Relaxed point defects in NaInGeSe4 (P1)

Each is one defect in a periodic cell, named by the atoms that it adds and removes. Nearby atoms may have rearranged, and its site needn't be the most stable one. Unless it was free, the lattice is the bulk crystal's, which may come from another functional.

One interstitial In atom (Ge9In10Na9Se36, charge +3), relaxed in r2SCAN+rVV10:
64
Lattice="11.1883 6.4964 0.1856 -11.2127 6.6298 -0.0171 -5.4898 3.4822 12.3752" pbc="T T T"
In 5.153 5.703 0.147
In -2.336 5.722 0.253
Se 7.724 5.781 0.633
Se -7.072 6.058 0.569
Se 0.224 5.918 0.686
Na 1.577 3.488 1.354
Na -2.087 10.021 1.417
Na 5.155 10.034 1.645
Se 4.165 4.53 2.218
Se 0.527 11.105 2.248
Se -3.47 4.726 2.368
Se -1.51 1.353 2.891
Ge 7.706 6.437 2.901
Ge -7.177 6.656 2.86
Ge 0.286 6.574 2.958
Se 2.251 7.949 3.164
Se -5.377 8.197 3.256
Se -9.093 8.048 3.383
Se 5.877 7.883 3.46
Se -1.557 8.043 3.526
Ge 0.283 12.999 3.582
Ge 3.99 6.359 3.68
Ge -3.56 6.692 3.658
Se -7.254 4.701 4.171
Se -3.446 11.151 4.227
Se 0.453 4.625 4.267
Na -2.183 3.611 4.838
Se 0.14 11.914 5.736
Se 4.107 5.499 5.857
Se -3.557 5.997 5.908
In -6.112 5.708 6.282
In -2.437 12.317 6.321
In 1.573 5.765 6.386
Se 7.772 8.021 6.55
Se 0.653 8.162 6.51
Se -7.617 7.887 6.719
In -9.764 6.69 7.459
Na 5.065 7.751 7.467
Na -2.11 8.033 7.459
Se -6.209 4.245 8.436
Se -2.489 10.885 8.51
Se -9.988 11.004 8.563
In -13.915 8.665 8.735
Se -2.278 4.573 9.019
In 1.087 8.345 8.986
In -6.698 8.461 9.138
Se -6.153 11.001 9.163
Se -11.482 7.665 9.256
Se 1.428 11.058 9.328
Se -4.276 7.638 9.443
Ge -4.431 5.297 9.649
Se 3.404 7.596 9.815
Ge -0.779 11.833 9.85
Ge -8.213 11.888 9.856
Se -0.893 7.749 10.495
Se -4.29 14.093 10.613
Se -8.35 7.512 10.822
Na -7.666 4.785 11.233
Na -4.106 11.253 11.176
Na -11.586 11.627 11.163
Se -4.923 4.928 11.946
Se -8.848 11.53 12.123
Se -1.378 11.568 12.109
In -15.092 9.216 12.344

One interstitial In atom (Ge9In10Na9Se36, charge +1), relaxed in r2SCAN+rVV10:
64
Lattice="11.1883 6.4964 0.1856 -11.2127 6.6298 -0.0171 -5.4898 3.4822 12.3752" pbc="T T T"
In -9.784 5.784 0.001
In -2.375 5.757 0.185
Se 7.684 5.889 0.549
Se -7.216 6.054 0.524
Se 0.203 5.992 0.585
Na 1.467 3.517 1.333
Na -2.186 10.102 1.352
Na 5.184 10.063 1.459
Se 4.116 4.556 2.217
Se -3.422 4.698 2.291
Se 0.397 11.167 2.292
Ge 7.746 6.611 2.806
Ge -7.248 6.68 2.813
Se -1.525 1.528 2.931
Ge 0.232 6.607 2.878
Se 2.186 8.004 3.125
Se -5.34 8.144 3.114
Se -9.126 8.1 3.315
Se 5.841 7.975 3.399
Se -1.622 8.074 3.402
Ge 3.965 6.455 3.579
Ge -3.535 6.609 3.641
Ge 0.187 13.065 3.66
Se -7.229 4.742 4.127
Se 0.258 4.668 4.187
Se -3.434 11.333 4.163
Se 3.99 5.706 5.831
Se -3.521 5.902 5.87
Se 0.219 12.254 5.859
In -6.094 5.827 6.219
In -5.279 9.972 6.207
In 1.354 5.824 6.273
In -2.329 12.477 6.298
Se 0.425 8.188 6.462
Se 7.86 8.177 6.527
Se -7.415 8.041 6.585
Na -10.171 8.06 7.283
Na 5.131 7.975 7.438
Na -2.302 8.07 7.467
Se -6.313 4.382 8.39
Se -10.071 10.973 8.413
Se -2.593 10.969 8.445
In -14.075 8.599 8.813
In 0.917 8.526 8.935
Se -2.431 4.548 9.06
In -6.752 8.398 9.069
Se -6.235 11.001 9.096
Se 1.279 11.115 9.141
Se 3.241 7.61 9.609
Se -11.774 7.733 9.593
Se -4.33 7.683 9.561
Ge -4.537 5.333 9.685
Ge -8.32 11.915 9.723
Ge -0.835 11.88 9.803
Se -0.913 7.626 10.507
Se -4.666 14.216 10.631
Se -8.51 7.62 10.712
Na -4.166 11.423 11.091
Na -11.625 11.494 11.069
Na 3.309 11.349 11.188
Se -5.148 4.963 11.955
Se -8.89 11.574 12.016
Se -1.448 11.486 12.079
In -0.381 9.152 12.462

One interstitial In atom (Ge9In10Na9Se36, charge +2, atomic moments summing to 0.6 μB), loosely relaxed in r2SCAN+rVV10:
64
Lattice="11.1883 6.4964 0.1856 -11.2127 6.6298 -0.0171 -5.4898 3.4822 12.3752" pbc="T T T"
In 5.114 5.619 0.132
In -2.353 5.708 0.1
In 1.388 12.258 0.22
Se -7.24 6.028 0.54
Se 0.224 5.951 0.527
Se 7.67 5.824 0.69
Na -2.051 10.053 1.102
Na 1.478 3.49 1.335
Na -5.982 3.562 1.268
Se -3.412 4.687 2.216
Se 4.084 4.572 2.303
Se 0.38 11.146 2.329
Ge 0.196 6.635 2.795
Ge -7.273 6.657 2.823
Ge 7.672 6.531 2.947
Se -1.587 1.441 3.044
Se -5.36 8.113 3.076
Se 2.114 8.084 3.06
Se -9.157 8.074 3.347
Se -1.656 8.106 3.281
Ge 3.879 6.55 3.524
Se 5.821 7.983 3.465
Ge -3.526 6.602 3.564
Ge 0.172 13.022 3.719
Se 0.174 4.701 4.121
Se -7.239 4.736 4.168
Se -3.554 11.247 4.4
Se -3.424 5.864 5.791
Se 3.81 5.963 5.838
Se 0.233 12.188 5.909
In -5.773 10.398 6.061
In -5.967 5.818 6.17
In 1.128 5.859 6.241
In -2.288 12.464 6.438
Se -7.249 8.108 6.533
Se 0.333 8.253 6.459
Se 7.922 8.168 6.588
Na -10.093 8.046 7.252
Na 5.181 8.164 7.437
Na -2.323 8.031 7.489
Se -10.065 10.939 8.328
Se -6.308 4.496 8.399
Se -2.549 10.928 8.544
In 0.903 8.514 8.934
In -14.051 8.572 8.887
In -6.608 8.389 9.05
Se -6.163 11.021 8.974
Se -2.413 4.527 9.075
Se 1.329 11.076 9.217
Se 3.252 7.599 9.519
Se -11.727 7.707 9.598
Se -4.225 7.682 9.632
Ge -8.293 11.907 9.586
Ge -4.501 5.332 9.725
Ge -0.781 11.857 9.86
Se -8.444 7.6 10.588
Se -0.854 7.562 10.558
Se -4.686 14.203 10.658
Na -11.577 11.42 11.072
Na -4.128 11.429 11.113
Na 3.297 11.331 11.315
Se -8.807 11.532 11.88
Se -5.148 4.946 11.982
Se -1.406 11.457 12.124

Se in place of one Na atom (Ge9In9Na8Se37, charge +1), relaxed in r2SCAN+rVV10:
63
Lattice="11.1883 6.4964 0.1856 -11.2127 6.6298 -0.0171 -5.4898 3.4822 12.3752" pbc="T T T"
In -9.822 5.821 0.007
In -2.382 5.71 0.098
In 5.123 5.745 0.129
Se -7.248 6.008 0.493
Se 0.175 5.989 0.582
Se 7.696 5.918 0.663
Na 1.5 3.58 1.301
Na -2.245 10.078 1.415
Na 5.13 10.035 1.576
Se -3.44 4.624 2.198
Se 4.115 4.583 2.211
Se 0.326 11.265 2.347
Ge -7.266 6.643 2.778
Ge 0.197 6.562 2.888
Ge 7.702 6.588 2.937
Se -1.614 1.602 3.03
Se 2.127 7.987 3.118
Se -5.374 8.078 3.132
Se -9.092 8.169 3.238
Ge -11.003 6.74 3.421
Se -1.686 7.992 3.422
Se 5.78 7.938 3.489
Ge 3.888 6.423 3.644
Ge -3.596 6.511 3.583
Se -7.365 4.708 4.098
Se 0.208 4.622 4.187
Se -3.27 11.298 4.251
Se 3.94 5.584 5.826
Se -3.639 5.727 5.79
Se 0.36 12.339 5.901
In -6.202 5.778 6.191
In 1.366 5.711 6.299
Se -7.487 8.105 6.363
In -2.406 12.512 6.4
Se 0.364 8.061 6.513
Se 7.751 8.179 6.541
Se -9.923 7.6 7.09
Na -2.344 7.83 7.383
Na 5.017 7.797 7.426
Se -6.328 4.335 8.375
Se -2.516 10.873 8.414
Se -10.017 10.891 8.477
In -14.123 8.669 8.801
In -6.806 8.531 8.88
In 0.846 8.408 8.984
Se -2.424 4.589 9.072
Se -6.205 11.066 9.082
Se -11.742 7.696 9.242
Se 1.318 10.981 9.185
Se -4.406 7.697 9.407
Ge -4.57 5.356 9.63
Se 3.207 7.617 9.683
Ge -0.777 11.838 9.732
Ge -8.295 11.911 9.752
Se -8.482 7.632 10.571
Se -0.985 7.636 10.615
Se -4.599 14.179 10.67
Na -7.885 4.879 11.045
Na -4.127 11.348 11.079
Na -11.598 11.5 11.104
Se -5.138 5.016 11.925
Se -8.868 11.553 12.041
Se -1.396 11.584 12.018

Se in place of one Na atom (Ge9In9Na8Se37, charge +3), loosely relaxed in r2SCAN+rVV10:
63
Lattice="11.1883 6.4964 0.1856 -11.2127 6.6298 -0.0171 -5.4898 3.4822 12.3752" pbc="T T T"
In 5.175 5.809 0.136
In 1.239 12.214 0.172
In -2.248 5.523 0.288
Se -7.383 6.044 0.449
Se 0.261 5.938 0.645
Se 7.744 6.092 0.573
Na -6.062 3.646 1.436
Na -2.49 10.019 1.432
Na 1.513 3.527 1.478
Se 4.18 4.597 2.176
Se 0.215 11.092 2.237
Se -3.386 4.458 2.321
Ge -7.351 6.595 2.75
Ge 7.673 6.632 2.913
Se -1.553 1.495 3.012
Ge 0.189 6.547 2.959
Se -5.383 7.949 3.107
Se 2.131 7.952 3.14
Se -9.187 8.034 3.298
Se -1.729 7.944 3.471
Se 5.764 7.99 3.483
Ge -3.593 6.408 3.633
Ge 3.932 6.414 3.645
Ge 0.125 12.986 3.625
Se -7.421 4.676 4.102
Se -3.556 11.304 4.183
Se 0.155 4.644 4.309
Se 3.944 5.471 5.79
Se 0.18 12.218 5.83
Se -3.7 5.65 5.875
In -6.256 6.052 5.972
In 1.429 5.875 6.267
In -2.368 12.459 6.253
Se 0.47 8.243 6.541
Se -7.363 8.274 6.452
Se 7.797 8.157 6.559
Na -10.246 8.343 6.665
Na -2.293 7.851 7.383
Na 5.241 7.303 7.616
Se -10.09 11.05 8.45
Se -6.325 4.531 8.513
Se -2.381 10.987 8.494
In -6.611 8.515 8.829
In -13.951 8.62 8.792
In 0.952 8.276 9.021
Se 1.41 11.063 8.981
Se -2.434 4.604 9.096
Se -11.508 7.862 9.302
Se -6.174 11.028 9.266
Se -4.287 7.769 9.639
Ge -4.455 5.442 9.835
Se 3.269 7.535 9.838
Ge -8.308 11.827 9.806
Ge -0.719 12.063 9.776
Se -7.86 4.99 10.411
Se -4.542 14.169 10.547
Se -8.441 7.413 10.563
Se -0.955 7.724 10.604
Na -4.011 11.402 11.208
Na -11.679 11.571 11.173
Se -5.321 4.986 11.999
Se -8.962 11.215 12.016
Se -1.24 11.691 12.042

Se in place of one Na atom (Ge9In9Na8Se37, charge -1), loosely relaxed in r2SCAN+rVV10:
63
Lattice="11.1883 6.4964 0.1856 -11.2127 6.6298 -0.0171 -5.4898 3.4822 12.3752" pbc="T T T"
In 4.921 5.844 0.122
In -2.304 5.763 0.287
Se -7.228 5.991 0.468
Se 7.514 5.827 0.613
Se 0.273 6.001 0.633
Na -5.583 3.633 0.963
Na 1.294 3.434 1.536
Na -2.421 10.071 1.531
Se 0.308 11.064 2.121
Se 3.947 4.67 2.223
Se -3.192 4.577 2.402
Ge -7.189 6.564 2.787
Se -1.59 1.355 2.887
Ge 7.597 6.514 2.884
Ge 0.272 6.619 2.937
Se -5.205 7.97 2.95
Se 2.146 8.082 3.201
Se -9.136 7.898 3.322
Se 5.779 8.02 3.346
Se -1.6 8.051 3.435
Ge 0.127 12.895 3.6
Ge -3.43 6.496 3.699
Ge 3.898 6.52 3.682
Se -7.047 4.605 4.046
Se -3.697 11.259 4.241
Se 0.279 4.69 4.261
Se -6.699 8.293 5.801
Se 0.072 12.096 5.773
Se 3.95 5.721 5.892
Se -3.349 5.779 5.914
In -5.956 5.85 6.116
In -2.435 12.482 6.234
In 1.37 5.84 6.38
Se 7.715 8.179 6.462
Se 0.281 8.15 6.572
Se -8.692 7.906 7.064
Na 5.106 7.859 7.629
Na -2.468 8.056 7.594
Se -6.395 4.392 8.264
Se -2.618 11.029 8.442
Se -10.212 11.13 8.591
In -13.923 8.688 8.667
In 0.813 8.494 9.035
Se -2.497 4.661 9.068
In -7.289 8.377 9.083
Se -11.564 7.784 9.155
Se -6.416 10.889 9.195
Se 1.273 11.059 9.181
Se -4.75 7.692 9.42
Ge -4.676 5.349 9.611
Ge -0.813 11.997 9.68
Se 3.164 7.645 9.777
Ge -8.399 11.939 9.852
Se -4.506 14.193 10.459
Se -1.119 7.732 10.583
Na -4.187 11.363 10.985
Se -8.58 7.425 11.106
Na 3.301 11.164 11.227
Na -11.74 11.609 11.163
Se -5.16 4.92 11.913
Se -1.467 11.713 11.986
Se -8.98 11.52 12.132
In -4.087 15.706 12.458

Se in place of one Na atom (Ge9In9Na8Se37, charge +2, atomic moments summing to 0.6 μB), loosely relaxed in r2SCAN+rVV10:
63
Lattice="11.1883 6.4964 0.1856 -11.2127 6.6298 -0.0171 -5.4898 3.4822 12.3752" pbc="T T T"
In 5.205 5.752 0.137
In -2.382 5.688 0.212
Se -7.341 6.068 0.479
Se 0.164 5.994 0.644
Se 7.756 5.997 0.609
Na 1.325 3.497 1.382
Na -6.038 3.663 1.465
Na -2.393 10.062 1.546
Se 4.056 4.583 2.125
Se -3.395 4.555 2.296
Se 0.292 11.123 2.265
Ge -7.334 6.654 2.775
Ge 7.655 6.581 2.921
Se -1.593 1.486 3.003
Ge 0.161 6.554 2.954
Se -5.379 8.026 3.1
Se 2.11 7.956 3.154
Se -9.195 8.088 3.288
Se 5.741 7.946 3.47
Se -1.731 7.963 3.516
Ge 3.889 6.391 3.615
Ge -3.622 6.457 3.648
Ge 0.13 13.029 3.626
Se -7.402 4.744 4.134
Se -3.56 11.282 4.242
Se 0.124 4.625 4.277
Se 3.909 5.451 5.764
Se 0.193 12.249 5.828
Se -3.697 5.676 5.877
In -6.258 6.068 6.068
In 1.389 5.805 6.27
In -2.352 12.465 6.275
Se 0.386 8.149 6.509
Se -7.239 8.352 6.493
Se 7.803 8.154 6.572
Na -10.101 8.308 6.721
Na -2.362 7.859 7.398
Na 5.264 7.252 7.588
Se -6.232 4.386 8.366
Se -10.045 11.032 8.497
Se -2.35 10.998 8.512
In -13.951 8.612 8.808
Se 1.41 10.999 8.885
In 0.924 8.268 8.968
In -6.722 8.538 8.965
Se -2.427 4.59 9.111
Se -11.495 7.859 9.304
Se -6.142 11.059 9.301
Se -4.335 7.73 9.63
Se 3.28 7.601 9.74
Ge -4.487 5.407 9.793
Ge -8.266 11.897 9.827
Ge -0.655 12.053 9.779
Se 3.36 11.058 10.393
Se -8.47 7.566 10.636
Se -0.963 7.721 10.579
Se -4.5 14.116 10.583
Na -11.656 11.584 11.167
Na -3.936 11.362 11.255
Se -5.377 4.885 11.927
Se -8.944 11.489 12.074
Se -1.139 11.672 12.051
In -4.199 15.703 12.538

Se in place of one Ge atom (Ge8In9Na9Se37, charge +2), loosely relaxed in r2SCAN+rVV10:
63
Lattice="11.1883 6.4964 0.1856 -11.2127 6.6298 -0.0171 -5.4898 3.4822 12.3752" pbc="T T T"
In 1.394 12.241 0.182
In 4.979 5.736 0.383
Se 0.143 5.842 0.445
Se -7.227 6.071 0.435
Se 7.552 6.051 0.631
Se 3.356 7.936 0.657
Na 1.447 3.428 1.318
Na -2.258 10.169 1.346
Na -6.053 3.607 1.515
Se -3.35 4.56 2.13
Se 0.381 11.119 2.277
Se 4.151 4.396 2.414
Ge 0.153 6.486 2.697
Ge -7.222 6.643 2.744
Se 2.35 7.893 2.826
Ge 7.748 6.554 2.948
Se -1.508 1.453 2.982
Se -5.259 8.021 3.01
Se -1.619 7.967 3.31
Se -9.093 8.061 3.276
Ge -3.532 6.434 3.538
Se 5.886 7.925 3.617
Ge 0.241 13.017 3.657
Ge 4.111 6.304 3.768
Se -7.279 4.726 4.086
Se 0.318 4.661 4.129
Se -3.429 11.224 4.197
Se -3.55 5.599 5.723
Se 0.282 12.259 5.875
Se 3.909 5.734 5.993
In -6.12 5.907 6.147
In -2.28 12.471 6.21
In 1.295 5.835 6.287
Se -7.083 8.262 6.341
Se 0.327 8.198 6.444
Se 7.95 8.161 6.581
Na -2.396 7.739 7.31
Na -9.824 8.047 7.263
Na 5.161 7.997 7.457
Se -6.448 4.418 8.326
Se -2.587 10.916 8.363
Se -10.166 11.026 8.458
In -6.582 8.564 8.809
In -14.05 8.533 8.871
In 0.944 8.534 8.913
Se -6.243 11.153 9.021
Se 1.339 11.174 9.029
Se -2.514 4.504 9.068
Se -4.285 7.625 9.54
Se -11.699 7.536 9.573
Ge -4.648 5.292 9.669
Se 3.222 7.645 9.658
Ge -8.341 11.937 9.714
Se -0.855 11.69 9.816
Se -8.426 7.748 10.399
Se -1.027 8.068 10.542
Se -4.637 14.131 10.648
Na -4.238 11.323 11.008
Na -7.948 5.022 11.08
Na -11.759 11.792 11.084
Se -5.229 4.901 11.941
Se -8.948 11.602 11.993
In -7.967 9.233 12.392

Se in place of one Ge atom (Ge8In9Na9Se37, charge +1, atomic moments summing to 0.6 μB), loosely relaxed in r2SCAN+rVV10:
63
Lattice="11.1883 6.4964 0.1856 -11.2127 6.6298 -0.0171 -5.4898 3.4822 12.3752" pbc="T T T"
In 1.377 12.257 0.199
In 5.015 5.738 0.279
Se 3.587 7.967 0.317
Se 0.158 5.867 0.466
Se -7.239 6.025 0.477
Se 7.598 6.012 0.625
Na 1.496 3.475 1.384
Na -2.298 10.146 1.365
Na 5.154 10.067 1.646
Se -3.361 4.588 2.147
Se 0.349 11.123 2.282
Se 4.177 4.439 2.35
Ge 0.203 6.547 2.724
Ge -7.238 6.621 2.779
Se 2.315 7.918 2.776
Ge 7.726 6.544 2.94
Se -1.53 1.444 2.997
Se -5.293 8.031 3.018
Se -9.123 8.029 3.312
Se -1.626 7.999 3.303
Ge -3.531 6.477 3.539
Se 5.869 7.934 3.572
Ge 4.03 6.369 3.675
Ge 0.195 12.997 3.696
Se -7.243 4.698 4.109
Se 0.284 4.687 4.126
Se -3.484 11.215 4.19
Se -3.523 5.692 5.744
Se 3.893 5.753 5.906
Se 0.21 12.216 5.904
In -6.101 5.889 6.174
In 1.299 5.873 6.255
In -2.372 12.38 6.275
Se -7.152 8.211 6.365
Se 0.336 8.237 6.45
Se 7.927 8.118 6.593
Na -9.857 7.94 7.334
Na -2.415 7.932 7.286
Na 5.169 7.918 7.497
Se -6.377 4.404 8.354
Se -2.726 10.837 8.367
Se -10.152 11.022 8.411
In -6.583 8.571 8.811
In 0.89 8.547 8.928
In -14.042 8.564 8.871
Se -2.467 4.527 9.05
Se -6.248 11.164 8.997
Se 1.314 11.167 9.177
Se -4.272 7.659 9.519
Se -11.698 7.638 9.646
Se 3.193 7.649 9.635
Ge -4.591 5.322 9.66
Ge -8.35 11.938 9.686
Se -0.893 11.772 9.908
Se -8.384 7.702 10.429
Se -0.979 7.857 10.561
Se -4.651 14.168 10.644
Na -4.244 11.332 10.995
Na -7.863 4.97 11.094
Na -11.716 11.659 11.104
Se -5.138 4.962 11.952
Se -8.927 11.58 11.974
In -7.928 9.219 12.403

Se in place of one In atom (Ge9In8Na9Se37, charge +3), loosely relaxed in r2SCAN+rVV10:
63
Lattice="11.1883 6.4964 0.1856 -11.2127 6.6298 -0.0171 -5.4898 3.4822 12.3752" pbc="T T T"
In -2.509 5.75 0.068
In 5.111 5.739 0.228
Se -7.281 5.956 0.423
Se 0.073 5.95 0.546
Se 7.674 5.945 0.862
Na 1.641 3.602 1.082
Na -2.636 9.979 1.742
Na 5.065 10.026 1.743
Se -3.438 4.497 2.109
Se 0.147 11.155 2.092
Se 4.14 4.573 2.32
Ge -7.284 6.609 2.706
Ge 0.141 6.483 2.874
Se -5.339 7.976 3.017
Se 2.048 7.947 3.084
Se -9.189 8.048 3.115
Ge 7.502 6.479 3.154
Se -1.665 1.412 3.371
Ge -3.632 6.354 3.538
Se -1.74 7.865 3.499
Ge 3.808 6.424 3.728
Se 5.714 7.962 3.713
Ge 0.323 12.868 3.669
Se -7.412 4.692 4.032
Se 0.221 4.577 4.216
Se -3.596 11.227 4.525
Se -2.13 1.821 5.642
Se -3.749 5.465 5.695
Se 0.515 11.997 5.819
Se 3.859 5.641 5.923
In -6.295 5.88 6.104
In 1.291 5.849 6.273
Se -7.316 8.22 6.297
In -2.001 12.333 6.276
Se 0.296 8.182 6.561
Na -10.176 8.274 6.801
Na -2.45 7.625 7.116
Na 5.092 7.996 7.236
Se -6.42 4.317 8.248
Se -10.075 11.053 8.473
In -6.72 8.557 8.712
Se -2.548 11.818 8.746
Se -13.795 8.557 8.929
In 0.845 8.436 9.029
Se -2.486 4.386 9.054
Se 1.308 11.039 9.096
Se -6.168 11.045 9.247
Se -4.375 7.587 9.396
Ge -4.688 5.253 9.539
Se 3.269 7.653 9.639
Ge -8.28 11.951 9.749
Se -10.989 7.95 9.823
Ge -0.536 12.105 9.995
Se -4.545 14.485 10.352
Se -8.552 7.56 10.451
Se -0.983 7.69 10.665
Na 3.271 11.116 11.138
Na -11.668 11.529 11.098
Na -4.184 11.574 11.372
Se -5.218 5.029 11.859
Se -8.953 11.58 12.01
Se -1.334 11.619 12.175
In -15.326 9.371 12.351

Se in place of one In atom (Ge9In8Na9Se37, charge +1), relaxed in r2SCAN+rVV10:
63
Lattice="11.1883 6.4964 0.1856 -11.2127 6.6298 -0.0171 -5.4898 3.4822 12.3752" pbc="T T T"
In 5.122 5.751 0.176
Se -7.286 5.925 0.451
Se 0.103 5.885 0.552
Se 7.68 5.98 0.724
Na 1.49 3.513 1.329
Na -2.452 10.073 1.518
Na 5.107 10.025 1.682
Se -3.421 4.566 2.135
Se 0.232 11.142 2.156
Se 4.111 4.598 2.264
Ge -7.301 6.587 2.742
Ge 0.151 6.54 2.84
Ge 7.631 6.537 3.027
Se -5.37 8.001 2.983
Se 2.089 7.965 3.062
Se -1.637 1.444 3.18
Se -9.18 8.026 3.221
Se -1.711 7.969 3.392
Ge -3.599 6.451 3.526
Se 5.786 7.972 3.607
Ge 0.153 12.987 3.626
Ge 3.871 6.457 3.681
Se -7.338 4.701 4.122
Se 0.234 4.641 4.2
Se -3.597 11.24 4.353
Se -3.589 5.65 5.718
Se 0.312 12.128 5.807
Se 3.887 5.7 5.888
In -6.145 5.889 6.168
In 1.312 5.864 6.282
Se -7.12 8.252 6.33
In -2.22 12.264 6.323
Se 0.287 8.19 6.507
Se -3.071 14.738 6.721
Na -9.905 8.075 6.984
Na 5.174 7.915 7.45
Na -2.392 7.745 7.479
Se -6.267 4.414 8.351
Se -10.075 11.017 8.442
Se -2.52 10.947 8.544
In -6.727 8.578 8.813
Se -2.333 4.882 8.94
Se -13.903 8.616 8.87
In 0.88 8.522 8.958
Se -6.218 11.132 9.12
Se 1.349 11.107 9.158
Se -11.596 7.787 9.461
Ge -4.499 5.422 9.6
Se -4.403 7.781 9.615
Se 3.238 7.684 9.659
Ge -8.312 11.977 9.73
Ge -0.747 11.884 9.816
Se -8.536 7.667 10.438
Se -4.494 14.062 10.449
Se -0.906 7.693 10.614
Na -7.845 4.903 11.032
Na -4.117 11.229 11.138
Na -11.685 11.513 11.111
Se -5.077 4.944 11.876
Se -8.941 11.582 11.998
Se -1.388 11.605 12.088
In -7.968 9.21 12.405
In -4.145 15.703 12.457

Se in place of one In atom (Ge9In8Na9Se37, charge +2, atomic moments summing to 0.6 μB), loosely relaxed in r2SCAN+rVV10:
63
Lattice="11.1883 6.4964 0.1856 -11.2127 6.6298 -0.0171 -5.4898 3.4822 12.3752" pbc="T T T"
In 5.113 5.806 0.288
Se -7.331 5.884 0.387
Se 0.166 5.933 0.596
Se 7.676 6.078 0.895
Na 1.778 3.603 1.045
Na -2.655 10.031 1.615
Na 5.128 10.008 1.673
Se -3.394 4.516 2.086
Se 0.078 11.2 2.112
Se 4.171 4.653 2.404
Ge -7.292 6.595 2.652
Ge 0.167 6.524 2.895
Se -5.351 7.977 2.916
Se -9.188 8.047 3.11
Ge 7.494 6.526 3.2
Se 2.042 8.015 3.151
Se -1.738 7.923 3.418
Se -1.683 1.444 3.478
Ge -3.617 6.389 3.48
Ge 0.303 12.895 3.702
Ge 3.802 6.506 3.805
Se 5.719 8.024 3.767
Se -7.367 4.707 4.017
Se 0.226 4.617 4.235
Se -3.612 11.236 4.513
Se -3.679 5.573 5.66
Se -13.352 8.379 5.777
Se 0.516 11.978 5.829
Se 3.814 5.71 5.988
In -6.235 5.898 6.087
In 1.228 5.847 6.34
Se -7.169 8.265 6.305
In -2.016 12.261 6.329
Se 0.203 8.164 6.614
Na -2.636 8.025 6.888
Na -10.033 8.154 6.925
Na 5.102 7.931 7.495
Se -6.365 4.368 8.252
Se -10.077 10.969 8.48
Se -2.591 11.175 8.603
In -6.621 8.552 8.77
Se -2.43 4.556 8.859
Se -13.862 8.617 9.025
In 0.754 8.438 9.08
Se 1.282 11.018 9.224
Se -6.18 11.113 9.162
Se -4.22 7.654 9.333
Ge -4.587 5.337 9.479
Se -11.493 7.808 9.588
Se 3.169 7.639 9.703
Ge -8.299 11.918 9.76
Ge -0.744 11.944 9.893
Se -8.351 7.577 10.42
Se -4.619 14.299 10.397
Se -0.947 7.636 10.83
Na -11.642 11.436 11.068
Na 3.349 11.296 11.182
Na -4.233 11.473 11.263
Se -5.074 5.044 11.807
Se -8.913 11.499 12.023
Se -1.441 11.615 12.146
In -7.877 9.147 12.377
In -4.201 15.801 12.49

Na in place of one Se atom (Ge9In9Na10Se35, charge +1), relaxed in r2SCAN+rVV10:
63
Lattice="11.1883 6.4964 0.1856 -11.2127 6.6298 -0.0171 -5.4898 3.4822 12.3752" pbc="T T T"
In 5.132 5.566 0.142
In 1.33 12.214 0.352
Se 0.219 5.894 0.481
Se -7.304 5.894 0.726
Se 7.664 5.94 0.71
Na -2.06 10.111 1.016
Na 5.28 9.903 1.177
Na 1.422 3.48 1.423
Se -3.445 4.681 2.084
Se 4.037 4.595 2.305
Se 0.301 11.198 2.494
Ge 0.141 6.641 2.731
Ge -7.34 6.611 2.985
Ge 7.651 6.582 2.997
Se 2.043 8.113 3.006
Se -1.626 1.51 3.111
Se -5.407 8.068 3.059
Se -1.74 8.075 3.215
Ge -3.581 6.534 3.544
Ge 3.814 6.595 3.534
Se 5.767 8.039 3.463
Se -9.144 8.143 3.454
Ge -11.043 6.621 3.654
Se 0.116 4.727 4.082
Se -3.38 11.283 4.319
Se -7.366 4.894 4.543
Na -5.98 10.182 5.077
Se -3.637 5.78 5.751
Se 3.777 5.928 5.783
Se 0.247 12.334 6.044
In 1.168 5.88 6.176
In -6.171 6.238 6.489
Se 0.203 8.212 6.467
In -2.323 12.442 6.467
Se 7.91 8.153 6.681
Na 5.076 8.207 7.119
Na -2.307 7.611 7.65
Na -10.073 8.062 7.56
Se -10.174 10.939 8.263
Se -6.198 4.352 8.43
Se -2.583 10.824 8.502
In -6.568 8.184 8.563
Se -6.238 10.833 8.682
In 0.917 8.421 8.914
In -2.988 15.003 9.183
Se -2.406 4.432 9.264
Se 1.258 10.994 9.263
Se 3.294 7.479 9.362
Ge -8.274 11.774 9.432
Se -4.281 7.639 9.728
Ge -4.511 5.287 9.821
Se -11.849 7.607 9.755
Ge -0.876 11.75 9.879
Se -8.372 7.562 10.338
Se -0.755 7.43 10.616
Se -4.773 14.132 10.822
Na -4.315 11.287 10.894
Na 3.372 11.295 11.164
Na -11.548 11.284 11.251
Se -8.719 11.483 11.762
Se -5.163 4.916 12.088
Se -1.59 11.291 12.1
In -7.817 9.105 12.291
